Relaxed structures from a DFT study of atomic S adsorbed on bare TiN(100)

They can include metastable forms and reference structures, such as a clean host or a free molecule. Learned potentials proposed many of the starting structures, and made any amorphous part.

A slab (N52STi52), relaxed in rev-vdW-DF2 with the first 52 atoms held:
105
Lattice="10.7851 0 0 0 10.7851 0 0 0 23.0322" pbc="T T F"
N 0 0 5.007
Ti 2.074 0.415 5.007
N 4.148 0.829 5.007
Ti 6.222 1.245 5.007
N 8.297 1.659 5.007
Ti 10.37 2.074 5.007
N 1.659 2.489 5.007
Ti 3.733 2.904 5.007
N 5.807 3.319 5.007
Ti 7.881 3.733 5.007
N 9.955 4.148 5.007
Ti 1.245 4.563 5.007
N 3.319 4.978 5.007
Ti 5.393 5.393 5.007
N 7.466 5.807 5.007
Ti 9.54 6.222 5.007
N 0.829 6.637 5.007
Ti 2.904 7.052 5.007
N 4.978 7.466 5.007
Ti 7.052 7.881 5.007
N 9.126 8.297 5.007
Ti 0.415 8.711 5.007
N 2.489 9.126 5.007
Ti 4.563 9.54 5.007
N 6.637 9.955 5.007
Ti 8.711 10.37 5.007
Ti 0 0 7.122
N 2.074 0.415 7.122
Ti 4.148 0.829 7.122
N 6.222 1.245 7.122
Ti 8.297 1.659 7.122
N 10.37 2.074 7.122
Ti 1.659 2.489 7.122
N 3.733 2.904 7.122
Ti 5.807 3.319 7.122
N 7.881 3.733 7.122
Ti 9.955 4.148 7.122
N 1.245 4.563 7.122
Ti 3.319 4.978 7.122
N 5.393 5.393 7.122
Ti 7.466 5.807 7.122
N 9.54 6.222 7.122
Ti 0.829 6.637 7.122
N 2.904 7.052 7.122
Ti 4.978 7.466 7.122
N 7.052 7.881 7.122
Ti 9.126 8.297 7.122
N 0.415 8.711 7.122
Ti 2.489 9.126 7.122
N 4.563 9.54 7.122
Ti 6.637 9.955 7.122
N 8.711 10.37 7.122
Ti 2.072 0.416 9.235
Ti 6.215 1.286 9.229
Ti 10.362 2.074 9.23
Ti 3.775 2.911 9.229
N 5.807 3.318 9.247
Ti 7.84 3.726 9.229
Ti 1.252 4.563 9.23
Ti 5.399 5.351 9.229
Ti 9.542 6.221 9.235
Ti 2.905 7.053 9.235
Ti 7.052 7.873 9.23
Ti 0.415 8.711 9.234
Ti 4.563 9.549 9.23
Ti 8.71 10.369 9.235
N 10.783 0.002 9.253
N 4.149 0.832 9.257
N 8.294 1.66 9.257
N 1.666 2.491 9.258
N 9.949 4.146 9.258
N 3.321 4.977 9.257
N 7.466 5.805 9.257
N 0.831 6.635 9.253
N 4.98 7.46 9.258
N 9.124 8.294 9.253
N 2.49 9.127 9.253
N 6.635 9.962 9.258
Ti 10.783 0.004 11.247
Ti 1.65 2.488 11.245
Ti 9.965 4.149 11.245
Ti 0.832 6.633 11.247
Ti 4.977 7.476 11.245
Ti 9.122 8.294 11.247
Ti 2.492 9.128 11.247
Ti 6.637 9.946 11.245
Ti 4.156 0.841 11.254
N 6.226 1.233 11.343
Ti 8.285 1.667 11.254
N 3.722 2.9 11.343
N 7.893 3.737 11.343
Ti 3.33 4.97 11.254
N 5.389 5.404 11.343
Ti 7.459 5.796 11.254
N 2.072 0.418 11.391
N 10.367 2.076 11.391
N 1.248 4.561 11.391
N 9.542 6.218 11.391
N 2.907 7.053 11.391
N 7.05 7.878 11.391
N 0.415 8.711 11.394
N 4.565 9.544 11.391
N 8.707 10.369 11.391
Ti 5.808 3.318 11.78
S 5.808 3.318 13.925

A slab (N52STi52), relaxed in vdW-DF2 with the first 52 atoms held:
105
Lattice="11.0371 0 0 0 11.0371 0 0 0 23.5704" pbc="T T F"
N 0 0 5.124
Ti 2.122 0.424 5.124
N 4.245 0.849 5.124
Ti 6.367 1.274 5.124
N 8.491 1.698 5.124
Ti 10.613 2.122 5.124
N 1.698 2.547 5.124
Ti 3.821 2.972 5.124
N 5.943 3.396 5.124
Ti 8.065 3.821 5.124
N 10.188 4.245 5.124
Ti 1.274 4.67 5.124
N 3.396 5.094 5.124
Ti 5.519 5.519 5.124
N 7.641 5.943 5.124
Ti 9.763 6.367 5.124
N 0.849 6.792 5.124
Ti 2.972 7.217 5.124
N 5.094 7.641 5.124
Ti 7.217 8.065 5.124
N 9.339 8.491 5.124
Ti 0.424 8.915 5.124
N 2.547 9.339 5.124
Ti 4.67 9.763 5.124
N 6.792 10.188 5.124
Ti 8.915 10.613 5.124
Ti 0 0 7.288
N 2.122 0.424 7.288
Ti 4.245 0.849 7.288
N 6.367 1.274 7.288
Ti 8.491 1.698 7.288
N 10.613 2.122 7.288
Ti 1.698 2.547 7.288
N 3.821 2.972 7.288
Ti 5.943 3.396 7.288
N 8.065 3.821 7.288
Ti 10.188 4.245 7.288
N 1.274 4.67 7.288
Ti 3.396 5.094 7.288
N 5.519 5.519 7.288
Ti 7.641 5.943 7.288
N 9.763 6.367 7.288
Ti 0.849 6.792 7.288
N 2.972 7.217 7.288
Ti 5.094 7.641 7.288
N 7.217 8.065 7.288
Ti 9.339 8.491 7.288
N 0.424 8.915 7.288
Ti 2.547 9.339 7.288
N 4.67 9.763 7.288
Ti 6.792 10.188 7.288
N 8.915 10.613 7.288
Ti 10.601 2.123 9.448
N 5.943 3.396 9.432
Ti 1.285 4.669 9.448
Ti 7.216 8.054 9.448
Ti 4.67 9.775 9.448
N 11.034 0.003 9.481
Ti 2.12 0.427 9.454
N 4.245 0.852 9.483
Ti 6.359 1.328 9.457
N 8.487 1.698 9.483
N 1.705 2.549 9.489
Ti 3.875 2.98 9.457
Ti 8.011 3.812 9.457
N 10.182 4.243 9.489
N 3.399 5.094 9.483
Ti 5.527 5.464 9.457
N 7.641 5.94 9.483
Ti 9.766 6.365 9.454
N 0.852 6.79 9.481
Ti 2.974 7.219 9.454
N 5.096 7.635 9.489
N 9.336 8.487 9.481
Ti 0.424 8.914 9.453
N 2.55 9.342 9.481
N 6.79 10.194 9.489
Ti 8.912 10.61 9.454
Ti 11.032 0.004 11.518
Ti 4.257 0.866 11.521
Ti 8.473 1.71 11.521
Ti 1.685 2.544 11.516
Ti 10.201 4.247 11.516
Ti 3.413 5.082 11.522
Ti 7.629 5.926 11.522
Ti 0.854 6.788 11.518
Ti 5.091 7.654 11.516
Ti 9.335 8.485 11.518
Ti 2.551 9.344 11.518
Ti 6.795 10.175 11.516
N 2.12 0.43 11.647
N 6.369 1.27 11.61
N 10.61 2.125 11.648
N 3.817 2.97 11.61
N 8.069 3.822 11.61
N 1.276 4.667 11.648
N 5.517 5.522 11.61
N 9.766 6.362 11.647
N 2.977 7.219 11.647
N 7.214 8.063 11.648
N 0.424 8.915 11.649
N 4.673 9.766 11.648
N 8.909 10.61 11.647
Ti 5.943 3.396 12.15
S 5.943 3.396 14.309

A slab (N52STi52), relaxed in RPBE with the first 52 atoms held:
105
Lattice="10.896 0 0 0 10.896 0 0 0 23.2691" pbc="T T F"
N 0 0 5.058
Ti 2.095 0.419 5.058
N 4.191 0.838 5.058
Ti 6.286 1.258 5.058
N 8.382 1.676 5.058
Ti 10.477 2.095 5.058
N 1.676 2.514 5.058
Ti 3.772 2.934 5.058
N 5.867 3.353 5.058
Ti 7.962 3.772 5.058
N 10.057 4.191 5.058
Ti 1.258 4.61 5.058
N 3.353 5.029 5.058
Ti 5.448 5.448 5.058
N 7.543 5.867 5.058
Ti 9.639 6.286 5.058
N 0.838 6.706 5.058
Ti 2.934 7.124 5.058
N 5.029 7.543 5.058
Ti 7.124 7.962 5.058
N 9.22 8.382 5.058
Ti 0.419 8.801 5.058
N 2.514 9.22 5.058
Ti 4.61 9.639 5.058
N 6.706 10.057 5.058
Ti 8.801 10.477 5.058
Ti 0 0 7.195
N 2.095 0.419 7.195
Ti 4.191 0.838 7.195
N 6.286 1.258 7.195
Ti 8.382 1.676 7.195
N 10.477 2.095 7.195
Ti 1.676 2.514 7.195
N 3.772 2.934 7.195
Ti 5.867 3.353 7.195
N 7.962 3.772 7.195
Ti 10.057 4.191 7.195
N 1.258 4.61 7.195
Ti 3.353 5.029 7.195
N 5.448 5.448 7.195
Ti 7.543 5.867 7.195
N 9.639 6.286 7.195
Ti 0.838 6.706 7.195
N 2.934 7.124 7.195
Ti 5.029 7.543 7.195
N 7.124 7.962 7.195
Ti 9.22 8.382 7.195
N 0.419 8.801 7.195
Ti 2.514 9.22 7.195
N 4.61 9.639 7.195
Ti 6.706 10.057 7.195
N 8.801 10.477 7.195
N 10.894 0.002 9.346
Ti 2.093 0.421 9.334
Ti 6.278 1.304 9.331
Ti 10.467 2.095 9.329
Ti 3.819 2.941 9.331
N 5.867 3.353 9.331
Ti 7.915 3.764 9.331
Ti 1.267 4.61 9.329
Ti 5.456 5.401 9.331
Ti 9.641 6.284 9.334
N 0.84 6.703 9.346
Ti 2.935 7.127 9.334
Ti 7.124 7.953 9.329
N 9.218 8.379 9.346
Ti 0.419 8.8 9.333
N 2.516 9.222 9.346
Ti 4.61 9.649 9.329
Ti 8.799 10.475 9.334
N 4.192 0.842 9.351
N 8.378 1.677 9.351
N 1.684 2.517 9.352
N 10.05 4.188 9.352
N 3.356 5.028 9.351
N 7.542 5.863 9.351
N 5.031 7.536 9.352
N 6.703 10.065 9.352
Ti 10.893 0.004 11.354
Ti 4.198 0.85 11.362
Ti 8.37 1.684 11.362
Ti 1.664 2.514 11.352
Ti 10.07 4.192 11.352
Ti 3.364 5.021 11.362
Ti 7.536 5.855 11.362
Ti 0.841 6.701 11.354
Ti 5.028 7.556 11.352
Ti 9.216 8.378 11.354
Ti 2.518 9.223 11.354
Ti 6.706 10.046 11.352
N 2.093 0.423 11.515
N 6.289 1.246 11.47
N 10.473 2.097 11.515
N 3.761 2.93 11.47
N 7.973 3.775 11.47
N 1.261 4.608 11.515
N 5.445 5.459 11.47
N 9.641 6.282 11.515
N 2.937 7.127 11.515
N 7.123 7.959 11.515
N 0.419 8.801 11.518
N 4.612 9.642 11.515
N 8.797 10.474 11.515
Ti 5.867 3.352 11.949
S 5.867 3.352 14.104
